Relaxed structures from a DFT study of atomic O adsorbed on Al/Ir-terminated IrAl(110)

They can include metastable forms and reference structures, such as a clean host or a free molecule. Learned potentials proposed many of the starting structures, and made any amorphous part.

A slab (Al32Ir32O), relaxed in rev-vdW-DF2 with the first 32 atoms held:
65
Lattice="10.4141 0 0 -3.4714 9.8185 0 0 0 20" pbc="T T F"
Ir 0.868 1.227 6
Al 3.471 1.227 6
Ir 6.075 1.227 6
Al 8.678 1.227 6
Al 0 3.682 6
Ir 2.603 3.682 6
Al 5.207 3.682 6
Ir 7.81 3.682 6
Ir -0.868 6.136 6
Al 1.736 6.136 6
Ir 4.339 6.136 6
Al 6.943 6.136 6
Al -1.736 8.591 6
Ir 0.868 8.591 6
Al 3.471 8.591 6
Ir 6.075 8.591 6
Al 0 0 8.126
Ir 2.603 0 8.126
Al 5.207 0 8.126
Ir 7.81 0 8.126
Ir -0.868 2.455 8.126
Al 1.736 2.455 8.126
Ir 4.339 2.455 8.126
Al 6.943 2.455 8.126
Al -1.736 4.909 8.126
Ir 0.868 4.909 8.126
Al 3.471 4.909 8.126
Ir 6.075 4.909 8.126
Ir -2.603 7.364 8.126
Al 0 7.364 8.126
Ir 2.603 7.364 8.126
Al 5.207 7.364 8.126
Ir 0.876 1.221 10.232
Ir 6.075 1.229 10.198
Ir 2.597 3.676 10.206
Ir 7.797 3.691 10.186
Ir -0.87 6.135 10.198
Ir 4.334 6.139 10.199
Ir 0.867 8.591 10.204
Ir 6.077 8.599 10.205
Al 3.475 1.226 10.265
Al 8.683 1.223 10.262
Al 0.005 3.678 10.262
Al 5.201 3.688 10.268
Al 1.736 6.134 10.273
Al 6.934 6.138 10.268
Al -1.735 8.587 10.266
Al 3.473 8.59 10.272
Ir 9.43 2.537 12.244
Ir 7.822 0.014 12.278
Ir 4.323 2.469 12.262
Ir 0.855 4.891 12.278
Ir 6.056 4.92 12.278
Ir 2.61 7.358 12.276
Ir 7.787 7.371 12.262
Ir -0.775 9.752 12.25
Al 6.893 2.47 12.546
Al 3.459 4.914 12.538
Al 8.645 4.948 12.547
Al 0.013 7.337 12.5
Al 5.196 7.37 12.538
Al 1.764 9.812 12.5
Al 10.395 0.023 12.61
Al 1.706 2.464 12.612
O 1.248 0.958 13.549

A slab (Al32Ir32O), relaxed in rev-vdW-DF2 with the first 32 atoms held:
65
Lattice="10.4141 0 0 -3.4714 9.8185 0 0 0 20" pbc="T T F"
Ir 0.868 1.227 6
Al 3.471 1.227 6
Ir 6.075 1.227 6
Al 8.678 1.227 6
Al 0 3.682 6
Ir 2.603 3.682 6
Al 5.207 3.682 6
Ir 7.81 3.682 6
Ir -0.868 6.136 6
Al 1.736 6.136 6
Ir 4.339 6.136 6
Al 6.943 6.136 6
Al -1.736 8.591 6
Ir 0.868 8.591 6
Al 3.471 8.591 6
Ir 6.075 8.591 6
Al 0 0 8.126
Ir 2.603 0 8.126
Al 5.207 0 8.126
Ir 7.81 0 8.126
Ir -0.868 2.455 8.126
Al 1.736 2.455 8.126
Ir 4.339 2.455 8.126
Al 6.943 2.455 8.126
Al -1.736 4.909 8.126
Ir 0.868 4.909 8.126
Al 3.471 4.909 8.126
Ir 6.075 4.909 8.126
Ir -2.603 7.364 8.126
Al 0 7.364 8.126
Ir 2.603 7.364 8.126
Al 5.207 7.364 8.126
Ir 0.875 1.226 10.197
Ir 6.066 1.24 10.195
Al 8.671 1.234 10.236
Ir 2.607 3.676 10.197
Ir 7.807 3.707 10.233
Ir -0.893 6.131 10.233
Al 1.727 6.142 10.236
Ir 4.325 6.127 10.205
Al 6.927 6.147 10.243
Ir 0.854 8.596 10.195
Ir 6.08 8.608 10.205
Al 3.468 1.23 10.261
Al 0.009 3.675 10.29
Al 5.209 3.696 10.299
Al -1.748 8.584 10.299
Al 3.462 8.598 10.28
Ir 2.606 0.02 12.282
Ir 7.793 0.06 12.268
Ir 4.321 2.445 12.282
Ir 9.523 2.378 12.265
Ir 0.932 4.957 12.265
Ir 6.012 5.065 12.308
Ir 2.541 7.36 12.268
Ir 7.642 7.371 12.308
Al 1.706 2.475 12.504
Al 6.906 2.502 12.488
Al 3.492 4.914 12.549
Al -0.057 7.382 12.488
Al 5.064 7.465 12.506
Al 1.738 9.817 12.505
Al 6.945 9.798 12.549
Al -1.513 4.752 12.607
O 7.682 5.612 13.552
